Relaxed point defects in MgB2C2 (Cmce)

Each is one defect in a periodic cell, named by the atoms that it adds and removes. Nearby atoms may have rearranged, and its site needn't be the most stable one. Unless it was free, the lattice is the bulk crystal's, which may come from another functional.

One interstitial C atom (B48C49Mg24, charge -2), loosely relaxed in r2SCAN+rVV10:
121
Lattice="-5.4386 -4.7126 7.3846 -5.4386 4.7126 -7.3846 0 -9.4252 -7.3846" pbc="T T T"
B -5.438 -3.866 -13.102
C -5.437 -5.439 -13.039
Mg -5.436 -2.6 -11.178
Mg -5.436 -6.812 -10.999
C -6.796 -1.654 -9.468
C -4.089 -1.653 -9.462
B -5.442 -0.838 -9.439
B -8.161 -5.613 -9.252
B -2.721 -5.614 -9.25
B -6.832 -3.221 -9.317
B -4.05 -3.22 -9.309
C -5.442 0.738 -9.345
B -6.833 -7.934 -9.19
B -4.05 -7.934 -9.195
B -5.441 -5.548 -9.057
C -5.44 -3.97 -9.119
C -6.794 -6.366 -9.047
C -4.088 -6.367 -9.049
Mg -5.435 -2.068 -7.481
Mg -9.227 -9.428 -7.362
Mg -1.651 -9.426 -7.364
Mg -7.092 -4.691 -7.411
Mg -3.784 -4.69 -7.406
Mg -5.437 -7.321 -7.317
Mg -5.437 2.083 -7.27
B -5.438 -3.853 -5.773
C -6.794 -3.035 -5.777
C -4.081 -3.033 -5.782
C -9.524 -7.763 -5.735
C -1.351 -7.764 -5.73
C -5.438 -5.446 -5.75
B -9.483 -6.194 -5.602
B -1.391 -6.195 -5.594
C -8.162 -5.377 -5.58
C -2.711 -5.373 -5.57
B -8.178 -3.779 -5.577
B -2.694 -3.776 -5.576
B -6.849 -1.459 -5.615
B -4.023 -1.458 -5.62
C -8.156 -10.097 -5.531
C -2.72 -10.1 -5.538
B -8.157 -8.52 -5.536
B -2.719 -8.522 -5.537
B -6.834 -6.193 -5.54
B -4.04 -6.191 -5.533
C -8.159 -0.641 -5.542
C -2.713 -0.641 -5.545
B -6.829 3.238 -5.479
B -4.048 3.24 -5.475
C -5.437 -10.161 -5.404
B -5.436 -8.592 -5.384
C -6.789 -7.762 -5.371
C -4.083 -7.759 -5.369
C -5.436 -0.717 -5.43
B -5.436 0.851 -5.339
C -6.785 1.674 -5.332
C -4.088 1.676 -5.333
Mg -5.435 -2.602 -3.825
Mg -7.045 -9.475 -3.721
Mg -3.834 -9.478 -3.724
Mg -5.44 -6.816 -3.678
Mg -9.222 -4.69 -3.731
Mg -1.655 -4.685 -3.727
Mg -7.112 0.007 -3.707
Mg -3.76 0.005 -3.711
B -5.44 -10.286 -2.062
C -6.797 -1.653 -2.074
C -4.087 -1.651 -2.065
B -5.442 -0.837 -2.058
C -6.793 -11.094 -2.046
C -4.089 -11.094 -2.045
C -5.443 -8.699 -2.04
B -6.828 -3.225 -1.955
C -5.442 0.744 -1.999
B -6.83 -12.648 -1.852
C -8.16 -8.751 -1.888
C -2.722 -8.75 -1.893
B -6.832 -7.933 -1.872
B -4.052 -7.935 -1.879
B -8.153 -5.614 -1.911
B -2.731 -5.613 -1.917
C -8.159 -4.036 -1.888
C -2.724 -4.035 -1.882
B -4.055 -3.223 -1.947
B -4.051 -12.649 -1.85
C -6.788 -6.369 -1.764
C -4.094 -6.37 -1.77
B -5.441 -5.547 -1.769
C -5.441 -3.975 -1.832
B -9.483 -3.228 -1.776
B -1.4 -3.226 -1.771
B -8.157 -0.901 -1.828
B -2.725 -0.899 -1.825
C -8.161 0.677 -1.827
C -2.72 0.677 -1.831
C -9.521 -1.662 -1.585
C -1.361 -1.661 -1.582
Mg -5.44 -11.513 -0.081
Mg -5.438 -2.143 -0.104
Mg -5.437 -7.341 0.031
Mg -7.121 -4.734 -0.041
Mg -3.755 -4.737 -0.039
C -5.435 -5.485 1.097
B -5.438 -3.927 1.629
C -6.811 -3.04 1.558
C -4.065 -3.043 1.562
B -8.167 -3.786 1.813
B -2.707 -3.787 1.815
B -6.827 -1.505 1.778
B -4.049 -1.507 1.774
C -5.437 -10.161 1.972
B -5.436 -8.57 2.035
B -6.751 -6.122 1.966
B -4.121 -6.122 1.977
C -6.777 -7.75 2.056
C -4.095 -7.752 2.061
C -5.435 -5.268 2.606
Mg -5.441 -2.909 3.574
Mg -5.439 -6.879 3.884
B -5.44 -5.558 5.798
C -5.442 -3.973 5.774

One interstitial C atom (B48C49Mg24, charge +1, atomic moments summing to 0.5 μB), loosely relaxed in r2SCAN+rVV10:
121
Lattice="-5.4386 -4.7126 7.3846 -5.4386 4.7126 -7.3846 0 -9.4252 -7.3846" pbc="T T T"
B -5.433 -3.864 -13.114
C -5.433 -5.443 -13.041
Mg -5.438 -2.628 -11.174
Mg -5.437 -6.782 -10.992
C -6.797 -1.658 -9.468
C -4.095 -1.656 -9.462
B -5.446 -0.837 -9.445
C -5.445 0.741 -9.358
B -8.163 -5.619 -9.251
B -2.725 -5.619 -9.257
B -6.839 -3.224 -9.304
B -4.05 -3.224 -9.299
B -6.837 -7.932 -9.2
B -4.05 -7.933 -9.203
C -5.445 -3.967 -9.092
C -6.796 -6.369 -9.036
C -4.094 -6.368 -9.039
B -5.444 -5.548 -9.044
Mg -5.437 -2.087 -7.504
Mg -9.222 -9.421 -7.376
Mg -1.656 -9.416 -7.379
Mg -7.098 -4.706 -7.416
Mg -3.782 -4.714 -7.416
Mg -5.44 -7.34 -7.323
Mg -5.439 2.099 -7.281
B -5.432 -3.864 -5.774
C -6.788 -3.043 -5.765
C -4.075 -3.042 -5.776
C -9.518 -7.76 -5.743
C -1.348 -7.761 -5.742
C -5.432 -5.443 -5.713
B -9.482 -6.196 -5.601
B -1.384 -6.197 -5.595
C -8.156 -5.378 -5.565
C -2.709 -5.378 -5.561
B -8.153 -3.801 -5.555
B -2.71 -3.803 -5.567
B -6.823 -1.48 -5.607
B -4.043 -1.48 -5.61
C -8.163 -0.661 -5.564
C -2.701 -0.661 -5.554
C -8.154 -10.095 -5.546
C -2.712 -10.095 -5.546
B -8.151 -8.514 -5.545
B -2.717 -8.515 -5.543
B -6.827 -6.192 -5.526
B -4.04 -6.194 -5.521
B -6.826 3.236 -5.484
B -4.041 3.236 -5.482
C -5.433 -10.168 -5.438
B -5.433 -8.584 -5.363
C -6.783 -7.761 -5.362
C -4.083 -7.76 -5.359
C -5.432 -0.73 -5.428
B -5.433 0.848 -5.34
C -6.787 1.663 -5.335
C -4.078 1.665 -5.332
Mg -5.442 -2.626 -3.807
Mg -7.076 -9.45 -3.717
Mg -3.799 -9.455 -3.718
Mg -5.439 -6.812 -3.655
Mg -9.227 -4.729 -3.712
Mg -1.652 -4.723 -3.71
Mg -7.099 0.024 -3.693
Mg -3.782 0.02 -3.692
C -6.798 -11.092 -2.073
C -4.094 -11.09 -2.066
B -5.445 -10.277 -2.073
C -6.802 -1.652 -2.094
C -4.09 -1.65 -2.089
B -5.445 -0.832 -2.089
C -5.445 -8.691 -2.043
C -5.445 0.748 -2.026
B -6.837 -12.649 -1.867
B -4.052 -12.649 -1.862
C -8.165 -8.751 -1.884
C -2.725 -8.753 -1.881
B -6.84 -7.936 -1.861
B -4.049 -7.937 -1.862
B -8.162 -5.622 -1.896
B -2.727 -5.621 -1.9
C -8.163 -4.036 -1.888
C -2.727 -4.035 -1.893
B -6.835 -3.217 -1.949
B -4.054 -3.217 -1.949
C -5.445 -3.967 -1.783
B -9.482 -3.229 -1.776
B -1.407 -3.229 -1.775
B -8.165 -0.902 -1.844
B -2.724 -0.901 -1.839
C -8.165 0.676 -1.848
C -2.725 0.675 -1.846
C -6.795 -6.37 -1.715
C -4.096 -6.369 -1.719
B -5.444 -5.549 -1.735
C -9.528 -1.661 -1.591
C -1.362 -1.661 -1.589
Mg -5.439 -11.516 -0.097
Mg -7.112 -4.694 -0.093
Mg -3.767 -4.695 -0.096
Mg -5.437 -2.068 -0.146
Mg -5.448 -7.379 -0.013
C -5.432 -5.465 1.215
B -5.432 -3.847 1.602
C -6.803 -3.037 1.563
C -4.061 -3.035 1.557
B -8.156 -3.787 1.811
B -2.711 -3.786 1.802
B -6.827 -1.481 1.757
B -4.04 -1.482 1.753
C -5.433 -10.151 1.974
B -5.432 -8.576 2.041
C -6.775 -7.76 2.04
B -6.845 -6.204 1.959
B -4.015 -6.205 1.958
C -4.086 -7.758 2.059
C -5.437 -5.263 2.6
Mg -5.441 -2.776 3.623
Mg -5.439 -6.89 3.952
B -5.445 -5.547 5.804
C -5.446 -3.965 5.764

One interstitial C atom (B48C49Mg24, charge +3, atomic moments summing to 0.6 μB), loosely relaxed in r2SCAN+rVV10:
121
Lattice="-5.4386 -4.7126 7.3846 -5.4386 4.7126 -7.3846 0 -9.4252 -7.3846" pbc="T T T"
C -5.418 -5.454 -13.072
B -5.412 -3.882 -13.11
Mg -5.399 -2.658 -11.145
Mg -5.438 -6.816 -11.029
C -6.771 -1.665 -9.456
C -4.048 -1.685 -9.376
B -5.418 -0.859 -9.442
C -5.413 0.725 -9.412
B -8.15 -5.617 -9.291
B -6.825 -3.223 -9.306
B -6.837 -7.949 -9.224
B -4.049 -7.948 -9.218
C -6.798 -6.376 -9.082
B -5.463 -5.575 -9.074
C -5.439 -3.974 -9.084
B -4.063 -3.203 -9.084
C -4.1 -6.378 -9.039
B -2.688 -5.76 -9.031
C -2.252 -4.814 -7.499
Mg -5.517 -7.443 -7.354
Mg -7.237 -4.709 -7.391
Mg -4.325 -4.678 -7.374
Mg -5.525 -1.969 -7.417
Mg -5.422 2.08 -7.299
C -2.632 -5.361 -6.159
C -1.32 -7.767 -5.784
C -9.504 -7.772 -5.701
B -4.065 -6.214 -5.708
B -1.317 -6.226 -5.709
C -5.442 -5.444 -5.692
B -5.476 -3.845 -5.685
B -2.711 -3.702 -5.681
C -6.81 -3.049 -5.685
C -4.106 -3.046 -5.732
C -2.699 -10.085 -5.57
B -2.696 -8.519 -5.6
B -4.054 -1.475 -5.563
C -8.144 -10.101 -5.475
B -8.141 -8.527 -5.488
B -9.472 -6.212 -5.534
B -6.831 -6.203 -5.475
C -8.154 -5.388 -5.49
B -8.166 -3.809 -5.495
B -6.845 -1.48 -5.539
C -8.161 -0.663 -5.532
C -2.72 -0.673 -5.543
B -6.815 3.226 -5.515
B -4.033 3.218 -5.472
C -5.413 -10.15 -5.362
C -4.047 -7.73 -5.408
C -5.446 -0.736 -5.37
B -5.42 -8.565 -5.33
C -6.771 -7.76 -5.319
B -5.434 0.845 -5.339
C -6.785 1.664 -5.344
C -4.076 1.657 -5.328
Mg -3.776 -9.429 -3.74
Mg -9.213 -4.707 -3.66
Mg -1.591 -4.67 -3.717
Mg -5.431 -2.603 -3.743
Mg -7.094 -0.001 -3.693
Mg -3.782 -0.005 -3.698
Mg -7.06 -9.465 -3.647
Mg -5.388 -6.758 -3.641
C -4.08 -11.087 -2.051
C -4.077 -1.657 -2.062
C -6.775 -11.095 -2.02
B -5.415 -10.271 -2.029
C -5.429 -8.689 -2.017
C -6.782 -1.667 -2.049
B -5.431 -0.845 -2.048
C -5.441 0.736 -2.012
B -6.822 -12.677 -1.915
B -4.036 -12.669 -1.893
C -2.71 -8.751 -1.917
B -4.028 -7.926 -1.864
B -2.699 -5.611 -1.892
C -2.701 -4.037 -1.901
B -6.814 -3.23 -1.882
B -4.026 -3.219 -1.908
B -2.707 -0.915 -1.852
C -2.713 0.672 -1.857
B -8.129 -5.618 -1.806
C -8.139 -4.054 -1.829
B -9.466 -3.234 -1.8
B -1.37 -3.231 -1.828
B -8.148 -0.92 -1.845
C -8.156 0.662 -1.85
B -6.737 -7.907 -1.702
C -4.063 -6.368 -1.686
B -5.405 -5.541 -1.669
C -5.418 -3.968 -1.699
C -1.336 -1.668 -1.65
C -6.754 -6.368 -1.627
C -9.511 -1.673 -1.634
C -8.077 -8.717 -1.264
Mg -5.316 -11.569 -0.105
Mg -5.432 -2.082 -0.088
Mg -7.058 -4.698 0.018
Mg -3.746 -4.686 -0.023
Mg -9.177 -0.033 0.023
Mg -1.61 -0.016 -0.027
Mg -5.324 -7.285 0.102
B -5.43 -3.866 1.635
C -4.077 -3.042 1.627
C -5.436 -5.452 1.685
C -6.776 -3.045 1.653
B -8.149 -3.801 1.845
B -2.715 -3.796 1.841
B -6.813 -1.481 1.837
B -4.029 -1.478 1.789
B -6.837 -6.188 1.897
B -4.045 -6.186 1.89
C -5.439 -10.169 2.008
B -5.43 -8.586 2.025
C -6.787 -7.769 2.038
C -4.092 -7.766 2.046
Mg -5.396 -2.673 3.592
Mg -5.42 -6.771 3.78
B -5.421 -5.564 5.739
C -5.427 -3.984 5.672

One interstitial C atom (B48C49Mg24, charge -1, atomic moments summing to 0.5 μB), loosely relaxed in r2SCAN+rVV10:
121
Lattice="-5.4386 -4.7126 7.3846 -5.4386 4.7126 -7.3846 0 -9.4252 -7.3846" pbc="T T T"
B -5.436 -3.869 -13.104
C -5.435 -5.444 -13.04
Mg -5.436 -2.611 -11.175
Mg -5.436 -6.801 -10.997
C -6.795 -1.654 -9.466
C -4.091 -1.653 -9.46
B -5.443 -0.836 -9.438
B -8.163 -5.614 -9.252
B -2.722 -5.615 -9.253
B -6.836 -3.221 -9.311
B -4.049 -3.221 -9.304
C -5.443 0.74 -9.345
B -6.834 -7.931 -9.195
B -4.05 -7.931 -9.199
B -5.443 -5.546 -9.053
C -5.442 -3.966 -9.107
C -6.794 -6.365 -9.043
C -4.091 -6.365 -9.045
Mg -5.434 -2.078 -7.49
Mg -9.224 -9.426 -7.367
Mg -1.653 -9.422 -7.37
Mg -7.095 -4.697 -7.413
Mg -3.783 -4.698 -7.41
Mg -5.438 -7.328 -7.317
Mg -5.437 2.091 -7.273
B -5.436 -3.857 -5.772
C -6.793 -3.039 -5.772
C -4.077 -3.037 -5.782
C -9.523 -7.765 -5.735
C -1.348 -7.765 -5.732
C -5.436 -5.442 -5.734
B -9.482 -6.198 -5.601
B -1.389 -6.198 -5.593
C -8.159 -5.379 -5.574
C -2.712 -5.377 -5.565
B -8.168 -3.79 -5.565
B -2.7 -3.79 -5.571
B -6.84 -1.469 -5.611
B -4.028 -1.467 -5.617
C -8.168 -0.653 -5.551
C -8.157 -10.099 -5.535
C -2.715 -10.099 -5.54
B -8.155 -8.52 -5.538
B -2.717 -8.521 -5.537
B -6.83 -6.194 -5.535
B -4.042 -6.194 -5.529
C -2.702 -0.652 -5.549
B -6.827 3.234 -5.481
B -4.045 3.235 -5.476
C -5.436 -10.162 -5.404
B -5.436 -8.59 -5.378
C -6.788 -7.761 -5.368
C -4.082 -7.76 -5.365
C -5.434 -0.726 -5.433
B -5.435 0.848 -5.342
C -6.786 1.666 -5.332
C -4.083 1.668 -5.33
Mg -5.436 -2.609 -3.818
Mg -7.051 -9.469 -3.721
Mg -3.827 -9.471 -3.723
Mg -5.44 -6.815 -3.671
Mg -9.224 -4.709 -3.722
Mg -1.653 -4.703 -3.719
Mg -7.111 0.015 -3.704
Mg -3.765 0.011 -3.706
C -6.795 -11.093 -2.054
C -4.092 -11.092 -2.051
B -5.442 -10.282 -2.065
C -6.8 -1.649 -2.085
C -4.087 -1.647 -2.075
B -5.443 -0.834 -2.07
C -5.443 -8.694 -2.039
B -6.831 -3.218 -1.954
C -5.443 0.748 -2.011
B -6.833 -12.647 -1.859
B -4.051 -12.647 -1.855
C -8.161 -8.75 -1.887
C -2.724 -8.75 -1.889
B -6.835 -7.933 -1.867
B -4.052 -7.933 -1.871
B -8.156 -5.615 -1.903
B -2.729 -5.614 -1.908
C -8.158 -4.034 -1.889
C -2.727 -4.033 -1.888
B -4.055 -3.217 -1.948
B -5.443 -5.546 -1.76
C -5.443 -3.971 -1.819
B -9.481 -3.228 -1.775
B -1.404 -3.228 -1.77
B -8.162 -0.9 -1.835
B -2.723 -0.899 -1.832
C -8.162 0.678 -1.837
C -2.723 0.677 -1.839
C -6.791 -6.367 -1.744
C -4.095 -6.367 -1.749
C -9.525 -1.661 -1.588
C -1.36 -1.662 -1.585
Mg -5.439 -11.517 -0.086
Mg -7.108 -4.701 -0.062
Mg -3.771 -4.703 -0.064
Mg -5.439 -2.11 -0.113
Mg -5.445 -7.352 0.016
C -5.436 -5.478 1.139
C -6.809 -3.036 1.543
C -4.061 -3.036 1.547
B -5.434 -3.91 1.621
B -8.156 -3.784 1.808
B -2.715 -3.785 1.807
B -6.826 -1.499 1.774
B -4.045 -1.498 1.77
C -5.434 -10.164 1.976
B -5.434 -8.578 2.041
B -6.783 -6.162 1.966
B -4.084 -6.161 1.97
C -6.773 -7.759 2.053
C -4.094 -7.757 2.064
C -5.438 -5.259 2.602
Mg -5.441 -2.86 3.578
Mg -5.439 -6.884 3.909
B -5.442 -5.551 5.8
C -5.443 -3.968 5.767

One interstitial Mg atom (B48C48Mg25, charge +2), loosely relaxed in r2SCAN+rVV10:
121
Lattice="-5.4386 -4.7126 7.3846 -5.4386 4.7126 -7.3846 0 -9.4252 -7.3846" pbc="T T T"
C -5.429 -5.463 -13.084
B -5.436 -3.883 -13.118
Mg -5.436 -2.65 -11.157
Mg -5.433 -6.793 -11.007
C -6.771 -1.64 -9.432
B -5.42 -0.816 -9.389
C -5.413 0.762 -9.41
B -8.149 -5.603 -9.251
B -6.821 -3.216 -9.291
C -4.06 -1.634 -9.301
B -6.822 -7.921 -9.193
B -4.032 -7.921 -9.208
B -2.7 -5.603 -9.164
B -4.055 -3.216 -9.206
C -5.435 -3.967 -9.09
C -6.785 -6.357 -9.035
C -4.074 -6.36 -9.023
B -5.437 -5.549 -9.045
Mg -5.661 -2.083 -7.463
Mg -9.208 -9.42 -7.373
Mg -7.127 -4.752 -7.384
Mg -5.461 -7.398 -7.3
Mg -3.899 -4.88 -7.344
Mg -5.424 2.101 -7.313
C -4.1 -3.075 -5.805
C -9.525 -7.775 -5.71
C -1.35 -7.774 -5.744
C -5.446 -5.471 -5.678
B -5.46 -3.895 -5.741
C -6.796 -3.069 -5.712
C -2.723 -0.693 -5.697
C -2.709 -10.106 -5.551
B -9.487 -6.213 -5.553
B -1.394 -6.218 -5.561
B -2.729 -3.862 -5.551
B -4.077 -1.49 -5.625
C -8.153 -10.109 -5.513
B -8.161 -8.532 -5.505
B -2.715 -8.531 -5.543
B -6.838 -6.218 -5.474
B -4.055 -6.23 -5.46
C -8.161 -5.4 -5.519
C -2.73 -5.414 -5.504
B -8.159 -3.826 -5.52
B -6.84 -1.499 -5.536
C -8.152 -0.676 -5.513
B -6.822 3.216 -5.51
B -4.037 3.214 -5.495
C -5.432 -10.174 -5.373
C -5.442 -0.752 -5.386
B -5.432 0.832 -5.354
C -4.075 1.642 -5.356
B -5.44 -8.598 -5.318
C -6.794 -7.779 -5.293
C -4.087 -7.784 -5.322
C -6.78 1.651 -5.337
Mg -5.419 -2.61 -3.781
Mg -7.098 -9.427 -3.662
Mg -3.776 -9.437 -3.709
Mg -9.244 -4.698 -3.69
Mg -1.613 -4.714 -3.697
Mg -7.081 0.025 -3.677
Mg -3.758 0.015 -3.726
Mg -5.439 -6.801 -3.607
C -4.078 -11.063 -2.05
C -6.769 -1.629 -2.066
C -4.063 -1.632 -2.096
B -5.417 -0.814 -2.07
C -6.78 -11.054 -2.032
B -5.424 -10.242 -2.032
C -5.414 -8.658 -2
C -5.425 0.762 -2.015
B -6.819 -12.626 -1.893
B -4.035 -12.629 -1.876
C -2.704 -8.734 -1.875
B -4.016 -7.912 -1.852
B -2.697 -5.585 -1.867
C -8.126 -3.999 -1.884
C -2.696 -4.011 -1.868
B -6.803 -3.182 -1.927
B -4.018 -3.193 -1.914
B -2.695 -0.88 -1.885
C -2.702 0.697 -1.874
B -6.781 -7.922 -1.764
B -8.126 -5.551 -1.838
B -9.462 -3.193 -1.826
B -1.369 -3.199 -1.834
B -8.141 -0.88 -1.843
C -8.147 0.695 -1.835
C -8.135 -8.719 -1.692
C -4.06 -6.341 -1.675
B -5.397 -5.516 -1.65
C -5.41 -3.94 -1.71
C -1.331 -1.637 -1.678
C -6.756 -6.336 -1.584
C -9.506 -1.637 -1.644
Mg -5.432 -11.513 -0.074
Mg -5.395 -2.014 -0.088
Mg -8.146 -7.062 -0.003
Mg -3.73 -4.659 -0.003
Mg -6.956 -4.532 -0.044
Mg -1.648 0.007 -0.014
Mg -5.196 -7.33 0.075
C -6.781 -3.053 1.636
C -4.074 -3.053 1.648
C -5.421 -5.447 1.703
B -5.419 -3.865 1.657
B -6.802 -6.196 1.814
B -8.156 -3.808 1.776
B -6.825 -1.492 1.82
B -4.033 -1.49 1.806
C -6.797 -7.778 1.917
B -4.035 -6.196 1.903
B -2.709 -3.808 1.863
C -5.442 -10.174 2.024
B -5.437 -8.595 2.004
C -4.086 -7.772 2.045
Mg -5.424 -2.619 3.62
Mg -5.42 -6.761 3.77
B -5.42 -5.529 5.731
C -5.427 -3.948 5.697

One interstitial B atom (B49C48Mg24, charge +3), loosely relaxed in r2SCAN+rVV10:
121
Lattice="-5.4386 -4.7126 7.3846 -5.4386 4.7126 -7.3846 0 -9.4252 -7.3846" pbc="T T T"
C -5.458 -5.499 -13.088
B -5.468 -3.921 -13.102
Mg -5.39 -2.68 -11.128
Mg -5.449 -6.81 -11.014
C -5.403 0.775 -9.487
C -6.748 -1.629 -9.418
C -4.041 -1.634 -9.395
B -5.403 -0.817 -9.439
B -8.124 -5.58 -9.272
B -6.792 -3.191 -9.268
B -6.809 -7.906 -9.2
B -4.015 -7.899 -9.202
C -6.76 -6.332 -9.067
B -4.031 -3.142 -9.08
C -4.051 -6.335 -8.982
B -2.663 -5.623 -9.007
B -5.42 -5.531 -9.029
C -5.396 -3.935 -9.001
Mg -7.149 -4.739 -7.378
Mg -5.552 -2.048 -7.429
Mg -9.203 -9.436 -7.349
Mg -5.465 -7.44 -7.29
Mg -4.084 -4.85 -7.298
Mg -5.437 2.078 -7.326
C -1.383 -7.814 -5.755
C -9.557 -7.813 -5.67
C -5.488 -5.508 -5.653
B -5.51 -3.923 -5.667
B -2.828 -3.925 -5.652
C -6.842 -3.101 -5.666
C -4.149 -3.115 -5.723
C -2.744 -10.145 -5.565
B -2.755 -8.571 -5.567
B -1.431 -6.272 -5.587
B -4.076 -1.537 -5.615
C -2.737 -0.736 -5.615
C -8.184 -10.146 -5.468
B -8.191 -8.57 -5.453
B -9.514 -6.251 -5.546
B -6.88 -6.256 -5.477
B -4.097 -6.273 -5.455
C -2.77 -5.46 -5.513
C -8.2 -5.434 -5.533
B -8.2 -3.864 -5.528
B -6.869 -1.538 -5.532
C -8.191 -0.716 -5.525
B -6.856 3.177 -5.519
B -4.068 3.176 -5.488
C -5.462 -0.792 -5.395
B -5.458 0.796 -5.359
C -5.464 -10.217 -5.335
B -5.474 -8.637 -5.305
C -6.826 -7.814 -5.271
C -4.124 -7.824 -5.341
C -6.81 1.616 -5.338
C -4.107 1.609 -5.35
Mg -5.443 -2.608 -3.753
Mg -3.779 -9.454 -3.722
Mg -1.632 -4.765 -3.722
Mg -9.275 -4.695 -3.7
Mg -7.092 0.006 -3.679
Mg -3.779 -0.001 -3.712
Mg -7.064 -9.486 -3.644
Mg -5.474 -6.805 -3.625
C -4.057 -1.615 -2.08
C -6.763 -11.025 -1.962
C -4.06 -11.045 -2.021
B -5.395 -10.226 -1.984
C -5.392 -8.644 -1.997
C -6.764 -1.617 -2.044
B -5.408 -0.801 -2.045
C -5.413 0.781 -2.004
B -6.815 -12.614 -1.872
B -4.019 -12.615 -1.853
C -2.672 -8.717 -1.919
B -3.982 -7.885 -1.903
B -8.118 -5.563 -1.872
B -2.676 -5.57 -1.874
C -8.126 -4.001 -1.887
C -2.684 -3.995 -1.912
B -6.799 -3.177 -1.9
B -4.009 -3.171 -1.919
B -1.357 -3.184 -1.898
B -2.687 -0.867 -1.887
C -2.693 0.713 -1.867
B -9.453 -3.185 -1.849
B -8.13 -0.868 -1.822
C -8.134 0.708 -1.815
B -6.705 -7.845 -1.728
C -6.731 -6.303 -1.709
C -4.036 -6.32 -1.716
B -5.382 -5.486 -1.712
C -5.4 -3.917 -1.698
C -1.318 -1.622 -1.706
C -9.499 -1.628 -1.643
C -8.07 -8.669 -1.315
Mg -5.419 -11.556 -0.058
Mg -7.064 -4.627 -0.055
Mg -5.437 -2.061 -0.079
B -7.479 -8.241 0.04
Mg -5.146 -7.239 -0.01
Mg -3.741 -4.628 -0.04
Mg -1.654 -0.021 -0.01
C -6.834 -7.864 1.381
C -6.813 -3.096 1.646
B -6.863 -6.236 1.662
C -5.469 -5.498 1.651
B -5.467 -3.91 1.658
C -4.11 -3.095 1.655
B -5.448 -8.669 1.813
B -4.065 -6.232 1.833
B -8.175 -3.854 1.824
B -6.857 -1.535 1.846
B -4.066 -1.531 1.814
B -2.744 -3.84 1.864
C -5.487 -10.211 1.983
C -4.147 -7.813 1.962
Mg -5.412 -2.653 3.627
Mg -5.323 -6.67 3.779
B -5.413 -5.514 5.736
C -5.417 -3.931 5.707

One interstitial B atom (B49C48Mg24, charge +2, atomic moments summing to 0.5 μB), loosely relaxed in r2SCAN+rVV10:
121
Lattice="-5.4386 -4.7126 7.3846 -5.4386 4.7126 -7.3846 0 -9.4252 -7.3846" pbc="T T T"
C -5.452 -5.503 -13.084
B -5.463 -3.923 -13.096
Mg -5.407 -2.667 -11.135
Mg -5.45 -6.812 -11.01
C -5.41 0.775 -9.48
C -6.755 -1.629 -9.422
C -4.047 -1.636 -9.402
B -5.41 -0.817 -9.443
B -8.129 -5.583 -9.268
B -6.799 -3.193 -9.27
B -6.812 -7.905 -9.196
B -4.023 -7.902 -9.204
C -6.765 -6.335 -9.066
B -4.04 -3.153 -9.097
C -4.056 -6.338 -8.994
B -2.672 -5.623 -9.023
B -5.423 -5.533 -9.035
C -5.406 -3.937 -9.018
Mg -7.14 -4.734 -7.375
Mg -5.535 -2.05 -7.428
Mg -9.206 -9.434 -7.344
Mg -5.462 -7.418 -7.288
Mg -4.067 -4.83 -7.305
Mg -5.436 2.078 -7.323
C -9.551 -7.813 -5.673
C -1.376 -7.822 -5.74
C -5.484 -5.508 -5.669
B -5.497 -3.917 -5.67
B -2.802 -3.914 -5.705
C -6.835 -3.096 -5.673
C -4.146 -3.108 -5.709
C -2.739 -10.147 -5.56
B -2.746 -8.574 -5.558
B -1.428 -6.271 -5.599
B -4.072 -1.543 -5.604
C -2.729 -0.738 -5.61
C -8.178 -10.146 -5.459
B -8.186 -8.57 -5.454
B -6.872 -6.252 -5.479
B -4.085 -6.27 -5.467
B -9.51 -6.249 -5.548
C -2.76 -5.467 -5.545
C -8.195 -5.432 -5.53
B -8.191 -3.86 -5.522
B -6.864 -1.534 -5.534
C -8.187 -0.712 -5.526
B -6.85 3.177 -5.517
B -4.061 3.174 -5.482
C -5.46 -0.789 -5.389
B -5.456 0.795 -5.359
C -5.458 -10.213 -5.34
B -5.467 -8.633 -5.31
C -6.821 -7.812 -5.275
C -4.115 -7.822 -5.341
C -6.805 1.615 -5.342
C -4.101 1.608 -5.344
Mg -5.438 -2.608 -3.76
Mg -3.789 -9.447 -3.713
Mg -1.675 -4.755 -3.749
Mg -9.28 -4.695 -3.701
Mg -7.095 0.005 -3.68
Mg -3.784 -0.006 -3.713
Mg -7.059 -9.448 -3.619
Mg -5.471 -6.808 -3.616
C -4.061 -1.614 -2.073
C -4.062 -11.051 -2.025
C -6.766 -11.027 -1.962
B -5.396 -10.223 -1.986
C -5.386 -8.651 -2.001
C -6.77 -1.615 -2.038
B -5.414 -0.802 -2.039
C -5.418 0.778 -2.004
B -6.819 -12.614 -1.872
B -4.021 -12.616 -1.852
C -2.677 -8.721 -1.906
B -3.989 -7.893 -1.885
B -8.12 -5.565 -1.885
B -2.683 -5.575 -1.872
C -8.132 -3.996 -1.893
C -2.691 -3.998 -1.91
B -6.805 -3.176 -1.904
B -4.015 -3.172 -1.915
B -1.364 -3.186 -1.894
B -2.691 -0.866 -1.883
C -2.698 0.713 -1.865
B -9.459 -3.186 -1.846
B -8.136 -0.868 -1.818
C -8.136 0.708 -1.811
B -6.72 -7.857 -1.689
C -6.742 -6.296 -1.721
C -4.042 -6.323 -1.698
B -5.397 -5.489 -1.71
C -5.406 -3.918 -1.704
C -1.323 -1.623 -1.703
C -9.505 -1.627 -1.639
C -8.09 -8.677 -1.351
Mg -5.422 -11.548 -0.059
Mg -7.07 -4.635 -0.06
Mg -5.442 -2.066 -0.076
B -7.437 -8.264 0.014
Mg -5.178 -7.246 -0.008
Mg -3.748 -4.646 -0.036
Mg -1.653 -0.016 -0.006
C -6.815 -7.861 1.396
B -6.852 -6.242 1.664
C -5.462 -5.494 1.66
B -5.462 -3.909 1.663
C -6.81 -3.096 1.651
C -4.106 -3.096 1.657
B -5.438 -8.661 1.82
B -4.062 -6.231 1.841
B -8.17 -3.858 1.829
B -4.063 -1.532 1.814
B -2.739 -3.844 1.86
B -6.851 -1.533 1.854
C -5.482 -10.208 1.969
C -4.136 -7.809 1.985
Mg -5.412 -2.644 3.629
Mg -5.33 -6.682 3.777
B -5.417 -5.513 5.737
C -5.421 -3.932 5.709
